Relaxed structures: Pnma SrNbO3(010) on Fm-3m Au(110)

3 cells of SrNbO3(010) on 8 of Au(110), with [10-1] along [001]; the film is strained by +2.4% and −3.5% in the plane and +0.1% along its normal. The learned potential PET-MAD placed the film on the substrate, for up to three pairs of terminations. DFT then relaxed up to 6 Å on each side of the interface, with the rest of the substrate held and the rest of the film rigid, and the same atoms of each slab alone.

The interface (64 Au, 18 Nb, 54 O and 18 Sr atoms), relaxed in r2SCAN+rVV10:
154
Lattice="0 8.2232 0 -11.6294 -4.1116 0 0 0 35.84" pbc="T T F"
Au -10.17 -2.059 6.57
Au -7.262 -2.059 6.57
Au -10.17 2.052 6.57
Au -7.262 2.052 6.57
Au -4.355 2.052 6.57
Au -1.448 2.052 6.57
Au -4.355 6.164 6.57
Au -1.448 6.164 6.57
Au -11.625 -0.004 7.829
Au -8.717 -0.004 7.829
Au -5.81 -0.004 7.829
Au -2.903 -0.004 7.829
Au -11.625 4.108 7.829
Au -8.717 4.108 7.829
Au -5.81 4.108 7.829
Au -2.903 4.108 7.829
Au -10.172 -2.057 9.413
Au -7.264 -2.057 9.413
Au -10.172 2.054 9.413
Au -7.264 2.054 9.413
Au -4.357 2.054 9.413
Au -1.45 2.054 9.413
Au -4.357 6.166 9.413
Au -1.45 6.166 9.413
Au -11.628 -4.111 10.827
Au -11.628 0.001 10.827
Au -8.72 0.001 10.827
Au -5.813 0.001 10.827
Au -2.906 0.001 10.827
Au -8.72 4.112 10.827
Au -5.813 4.112 10.827
Au -2.906 4.112 10.827
Au -10.188 -2.053 12.328
Au -7.279 -2.05 12.305
Au -10.191 2.067 12.335
Au -7.28 2.056 12.301
Au -4.362 2.059 12.301
Au -1.455 2.057 12.328
Au -4.36 6.164 12.303
Au -1.454 6.174 12.334
Au -5.832 0.007 13.712
Au -2.913 0.01 13.72
Au -8.739 4.113 13.716
Au -5.817 4.113 13.716
Au -2.919 4.121 13.75
Au -0.01 4.13 13.739
Au -8.729 0.017 13.754
Au -0.014 0.02 13.826
Au -7.299 -2.061 15.227
Au -7.305 2.121 15.245
Au -4.361 2.052 15.24
Au -4.356 6.221 15.228
Au -10.207 -2.033 15.28
Au -10.228 2.126 15.31
Au -1.444 2.075 15.285
Au -1.435 6.236 15.313
Au -5.939 0.027 16.548
Au -2.91 0.036 16.572
Au -8.789 0.059 16.648
Au -8.773 4.159 16.572
Au -5.728 4.154 16.555
Au -2.866 4.15 16.639
Au -0.007 4.154 16.613
Au -0.029 0.143 17.006
Nb -9.719 0.329 19.143
Nb -1.845 0.307 19.104
Nb -9.854 4.426 19.102
Nb -1.982 4.445 19.144
O -3.911 0.137 19.244
Nb -5.802 0.327 19.154
O -7.795 4.248 19.237
Nb -5.903 4.435 19.165
O -9.768 -1.931 19.317
O -9.785 2.213 19.339
O -5.838 2.214 19.328
O -1.934 2.175 19.338
O -0.038 4.222 19.297
O -1.917 6.329 19.317
O -5.87 -1.897 19.362
O -3.927 4.288 19.645
O -7.772 0.178 19.654
O -0.035 0.173 19.978
Sr -7.817 -1.86 21.082
Sr -3.884 2.249 21.074
Sr -7.799 2.292 21.075
Sr -3.909 6.404 21.074
O -9.884 0.14 21.242
Sr -0.037 2.324 21.152
O -1.821 4.291 21.244
Sr -0.038 6.298 21.185
O -5.608 0.191 21.278
O -2.263 0.152 21.275
O -9.437 4.305 21.277
O -6.088 4.251 21.273
O -7.777 0.033 23.028
O -0.04 0.051 23.037
O -3.932 4.141 23.029
O -5.738 -1.886 23.219
Nb -9.715 0.18 23.219
Nb -5.849 0.171 23.212
Nb -1.985 0.181 23.193
O -9.621 2.231 23.212
O -1.874 2.227 23.221
Nb -9.727 4.284 23.193
Nb -5.861 4.29 23.213
Nb -1.996 4.281 23.22
O -9.837 -1.884 23.288
O -5.973 2.225 23.294
O -2.09 6.341 23.28
O -0.039 4.402 23.507
O -3.914 0.283 23.621
O -7.792 4.396 23.617
Sr -7.824 -1.826 25.188
O -6.112 0.102 25.248
O -9.446 0.207 25.246
O -1.693 0.207 25.246
Sr -7.813 2.297 25.212
Sr -3.948 2.286 25.188
Sr -0.06 2.297 25.212
O -9.989 4.213 25.248
O -2.236 4.213 25.248
O -5.569 4.318 25.246
Sr -3.937 6.409 25.212
Sr -0.071 6.397 25.188
O -3.909 0.399 26.941
O -7.786 4.511 26.941
O -0.033 4.511 26.941
O -9.923 -1.885 27.22
O -6.047 2.226 27.22
O -2.17 6.338 27.22
O -5.651 -1.886 27.304
Nb -9.714 0.171 27.268
Nb -5.858 0.165 27.271
Nb -1.961 0.171 27.268
O -9.528 2.225 27.304
O -1.775 2.225 27.304
Nb -9.735 4.277 27.271
Nb -5.838 4.282 27.268
Nb -1.982 4.277 27.271
O -7.787 -0.048 27.54
O -3.911 4.063 27.54
O -0.034 8.175 27.54
Sr -7.768 -2.054 29.108
Sr -3.892 2.058 29.108
Sr -0.015 6.169 29.108
Sr -7.761 2.31 29.156
Sr -0.008 2.31 29.156
Sr -3.884 6.421 29.156
O -10.036 0.137 29.251
O -2.283 0.137 29.251
O -5.553 0.207 29.251
O -6.159 4.249 29.251
O -9.429 4.319 29.251
O -1.676 4.319 29.251

The strained slab of Pnma SrNbO3(010) alone (18 Nb, 54 O and 18 Sr atoms), relaxed in r2SCAN+rVV10:
90
Lattice="0 8.2232 0 -11.6294 -4.1116 0 0 0 24" pbc="T T F"
O -3.918 0.185 6.996
O -7.794 4.297 6.997
O -0.042 4.298 6.96
O -9.739 -1.877 7.349
O -5.86 2.234 7.343
O -1.981 6.346 7.35
O -5.852 -1.878 7.367
Nb -9.773 0.172 7.356
Nb -5.823 0.179 7.353
Nb -2.015 0.172 7.356
O -9.732 2.233 7.373
O -1.973 2.233 7.372
Nb -9.697 4.29 7.355
Nb -5.889 4.284 7.353
Nb -1.938 4.29 7.356
O -7.8 0.17 7.479
O -0.041 0.17 7.475
O -3.912 4.282 7.48
Sr -7.789 -1.857 9.155
Sr -7.794 2.192 9.177
Sr -0.043 2.183 9.188
Sr -3.916 2.255 9.155
Sr -3.92 6.303 9.176
Sr -0.039 6.373 9.166
O -10.01 0.167 9.259
O -5.596 0.203 9.259
O -2.245 0.168 9.262
O -9.47 4.316 9.262
O -6.121 4.279 9.259
O -1.707 4.314 9.26
O -7.798 0.07 10.961
O -0.044 0.071 10.966
O -3.919 4.181 10.961
O -5.754 -1.873 11.244
O -9.631 2.239 11.246
O -1.878 2.239 11.248
O -9.84 -1.873 11.313
Nb -9.736 0.19 11.272
Nb -5.858 0.181 11.27
Nb -1.985 0.191 11.272
O -5.963 2.239 11.31
Nb -9.732 4.292 11.273
Nb -5.859 4.302 11.27
Nb -1.981 4.292 11.272
O -2.086 6.35 11.311
O -3.92 0.295 11.565
O -7.795 4.406 11.566
O -0.043 4.406 11.569
Sr -7.827 -1.823 13.23
Sr -3.95 2.288 13.23
Sr -0.074 6.4 13.23
O -6.115 0.104 13.29
O -9.448 0.209 13.289
O -1.696 0.209 13.289
Sr -7.816 2.3 13.255
Sr -0.063 2.3 13.255
O -9.991 4.216 13.29
O -2.238 4.216 13.29
O -5.572 4.321 13.289
Sr -3.939 6.412 13.255
O -3.912 0.402 14.983
O -7.788 4.513 14.983
O -0.035 4.513 14.983
O -9.926 -1.882 15.262
O -5.654 -1.883 15.346
Nb -9.717 0.173 15.311
Nb -5.861 0.168 15.314
Nb -1.964 0.173 15.311
O -9.53 2.228 15.346
O -6.049 2.229 15.262
O -1.777 2.228 15.346
Nb -9.737 4.279 15.314
Nb -5.84 4.285 15.311
Nb -1.984 4.279 15.314
O -2.173 6.341 15.262
O -7.79 -0.045 15.583
O -3.913 4.066 15.583
O -0.037 8.178 15.583
Sr -7.771 -2.051 17.15
Sr -3.894 2.06 17.15
Sr -7.763 2.313 17.198
Sr -0.01 2.313 17.198
Sr -0.018 6.172 17.15
Sr -3.887 6.424 17.198
O -10.038 0.14 17.294
O -2.285 0.14 17.294
O -5.555 0.21 17.294
O -9.432 4.322 17.294
O -6.162 4.251 17.294
O -1.679 4.322 17.294

The interface (64 Au, 18 Nb, 54 O and 18 Sr atoms), relaxed in r2SCAN+rVV10:
154
Lattice="0 8.2232 0 -11.6294 -4.1116 0 0 0 38.4" pbc="T T F"
Au -10.17 -2.059 7.658
Au -7.262 -2.059 7.658
Au -10.17 2.052 7.658
Au -7.262 2.052 7.658
Au -4.355 2.052 7.658
Au -1.448 2.052 7.658
Au -4.355 6.164 7.658
Au -1.448 6.164 7.658
Au -11.625 -0.004 8.916
Au -8.717 -0.004 8.916
Au -5.81 -0.004 8.916
Au -2.903 -0.004 8.916
Au -11.625 4.108 8.916
Au -8.717 4.108 8.916
Au -5.81 4.108 8.916
Au -2.903 4.108 8.916
Au -10.172 -2.057 10.5
Au -7.264 -2.057 10.5
Au -10.172 2.054 10.5
Au -7.264 2.054 10.5
Au -4.357 2.054 10.5
Au -1.45 2.054 10.5
Au -4.357 6.166 10.5
Au -1.45 6.166 10.5
Au -11.628 -4.111 11.915
Au -11.628 0.001 11.915
Au -8.72 0.001 11.915
Au -5.813 0.001 11.915
Au -2.906 0.001 11.915
Au -8.72 4.112 11.915
Au -5.813 4.112 11.915
Au -2.906 4.112 11.915
Au -10.194 -2.052 13.394
Au -7.264 -2.05 13.401
Au -10.192 2.053 13.418
Au -7.261 2.052 13.409
Au -4.344 2.06 13.424
Au -1.458 2.053 13.431
Au -4.354 6.169 13.432
Au -1.47 6.177 13.427
Au -8.728 4.09 14.748
Au -8.733 0.019 14.793
Au -5.805 0.003 14.781
Au -5.804 4.103 14.805
Au -2.917 4.144 14.839
Au -0.023 4.154 14.811
Au -0.021 8.189 14.838
Au -2.902 -0.014 14.852
Au -10.191 -2.067 16.268
Au -7.226 -2.088 16.307
Au -7.323 2.028 16.411
Au -4.412 2.041 16.392
Au -1.486 2.103 16.359
Au -10.216 2.062 16.481
Au -4.303 6.194 16.485
Au -1.449 6.182 16.551
Au -5.86 -0.031 17.626
Au -8.735 4.147 17.569
Au -11.593 -0.06 17.681
Au -8.732 -0.143 17.679
Au -5.836 4.103 17.709
Au -2.964 4.052 17.739
Au -2.875 0.12 17.773
Au -0.013 0.156 17.767
Sr -8.954 1.921 19.976
Sr -4.989 2 20.024
Sr -1.23 6.376 19.991
Sr -9.048 -2.319 20.134
Sr -1.232 2.384 20.145
Sr -5.112 6.156 20.068
O -3.583 -0.224 20.527
O -11.324 0.342 20.527
O -6.647 0.275 20.518
O -10.517 3.797 20.547
O -7.495 3.947 20.525
O -2.764 4.424 20.522
O -1.239 -0.008 22.029
O -8.983 0.064 22.047
O -5.115 4.14 22.001
O -10.927 -2.031 22.191
O -3.17 2.093 22.209
O -7.039 -2.027 22.255
Nb -7.025 0.023 22.316
Nb -3.189 0.036 22.334
Nb -10.938 0.075 22.333
Nb -10.916 4.104 22.339
Nb -7.069 4.09 22.325
Nb -3.164 4.194 22.339
O -7.053 2.087 22.61
O -3.19 6.202 22.634
O -10.935 2.079 22.672
O -1.236 4.096 22.846
O -5.112 0.046 22.874
O -8.989 4.19 22.871
Sr -8.99 -2.02 24.364
O -10.599 -0.055 24.385
O -7.372 -0.069 24.388
O -2.838 0.122 24.383
Sr -8.982 2.06 24.359
Sr -5.135 2.106 24.367
Sr -1.23 2.116 24.386
O -3.498 4.04 24.38
O -11.267 4.196 24.389
O -6.71 4.212 24.387
Sr -5.121 6.211 24.372
Sr -1.25 6.244 24.361
O -5.109 0.188 26.088
O -8.985 4.3 26.088
O -1.232 4.3 26.088
O -11.078 -2.04 26.338
O -7.202 2.071 26.338
O -3.325 6.183 26.338
O -6.893 -2.041 26.421
Nb -10.927 0.022 26.384
Nb -7.045 0.01 26.385
Nb -3.174 0.022 26.384
O -10.769 2.071 26.421
O -3.016 2.071 26.421
Nb -10.921 4.122 26.385
Nb -7.051 4.133 26.384
Nb -3.168 4.122 26.385
O -8.987 -0.157 26.702
O -1.234 -0.157 26.702
O -5.111 3.955 26.702
O -11.192 -0.012 28.405
O -6.782 0.032 28.405
O -3.439 -0.012 28.405
O -10.658 4.144 28.405
O -7.315 4.099 28.405
O -2.905 4.144 28.405
Sr -8.971 -2.038 28.488
Sr -8.979 1.987 28.463
Sr -1.226 1.987 28.463
Sr -5.095 2.073 28.488
Sr -5.102 6.099 28.463
Sr -1.218 6.185 28.488
O -8.98 -0.007 30.235
O -1.227 -0.007 30.235
O -5.104 4.104 30.235
O -10.921 -2.057 30.291
O -7.037 -2.058 30.266
Nb -10.959 -0.01 30.325
Nb -7.003 -0.002 30.326
Nb -3.206 -0.01 30.325
O -10.913 2.054 30.266
O -7.045 2.054 30.291
O -3.16 2.054 30.266
Nb -10.879 4.11 30.326
Nb -7.082 4.101 30.325
Nb -3.126 4.11 30.326
O -3.168 6.166 30.291
O -5.103 0.008 30.74
O -8.98 4.12 30.74
O -1.227 4.12 30.74

The strained slab of Pnma SrNbO3(010) alone (18 Nb, 54 O and 18 Sr atoms), relaxed in r2SCAN+rVV10:
90
Lattice="0 8.2232 0 -11.6294 -4.1116 0 0 0 24" pbc="T T F"
Sr -8.979 -2.172 6.948
O -11.266 0.016 6.864
O -6.7 0.043 6.865
O -3.513 0.009 6.864
Sr -5.104 1.95 6.943
Sr -8.977 2.154 6.926
Sr -1.226 2.169 6.927
O -10.576 4.139 6.865
O -7.389 4.11 6.864
O -2.825 4.153 6.865
Sr -1.225 6.063 6.943
Sr -5.098 6.277 6.927
O -8.983 -0.094 8.454
O -1.23 -0.091 8.455
O -5.106 4.02 8.455
O -11.035 -2.033 8.823
O -6.931 -2.033 8.78
Nb -10.915 0.028 8.792
Nb -7.05 0.021 8.792
Nb -3.163 0.03 8.792
O -10.807 2.079 8.792
O -7.159 2.079 8.834
O -3.056 2.081 8.785
Nb -10.927 4.133 8.792
Nb -7.039 4.139 8.791
Nb -3.174 4.136 8.793
O -3.281 6.193 8.83
O -5.107 0.155 9.196
O -8.983 4.27 9.196
O -1.23 4.266 9.195
O -10.612 0.037 10.799
O -7.348 -0.021 10.799
O -2.858 0.04 10.799
O -11.224 4.096 10.799
O -3.471 4.094 10.8
O -6.735 4.152 10.799
Sr -9.001 -1.998 10.881
Sr -8.987 2.13 10.861
Sr -5.124 2.115 10.879
Sr -1.234 2.131 10.861
Sr -5.111 6.243 10.861
Sr -1.248 6.227 10.879
O -5.104 0.188 12.527
O -8.98 4.299 12.527
O -1.228 4.299 12.527
O -11.073 -2.041 12.778
Nb -10.922 0.021 12.823
Nb -7.04 0.01 12.825
Nb -3.169 0.021 12.823
O -7.197 2.071 12.778
Nb -10.916 4.121 12.825
Nb -7.046 4.133 12.823
Nb -3.163 4.121 12.825
O -3.32 6.182 12.778
O -6.888 -2.041 12.86
O -10.764 2.07 12.86
O -3.011 2.07 12.86
O -8.982 -0.157 13.142
O -1.229 -0.157 13.142
O -5.106 3.954 13.142
O -11.187 -0.013 14.844
O -6.777 0.032 14.844
O -3.434 -0.013 14.844
O -10.653 4.144 14.844
O -7.31 4.099 14.844
O -2.901 4.143 14.844
Sr -8.966 -2.039 14.927
Sr -8.974 1.987 14.902
Sr -1.221 1.987 14.902
Sr -5.09 2.073 14.927
Sr -5.097 6.098 14.902
Sr -1.213 6.184 14.927
O -10.916 -2.058 16.731
O -7.032 -2.059 16.706
O -8.975 -0.008 16.675
O -1.222 -0.008 16.675
O -10.908 2.053 16.706
O -7.04 2.054 16.731
O -3.155 2.053 16.706
O -5.099 4.104 16.675
O -3.163 6.165 16.731
Nb -10.954 -0.011 16.765
Nb -6.998 -0.002 16.766
Nb -3.201 -0.011 16.765
Nb -10.874 4.11 16.766
Nb -7.077 4.101 16.765
Nb -3.121 4.11 16.766
O -5.098 0.008 17.18
O -8.975 4.12 17.18
O -1.222 4.12 17.18
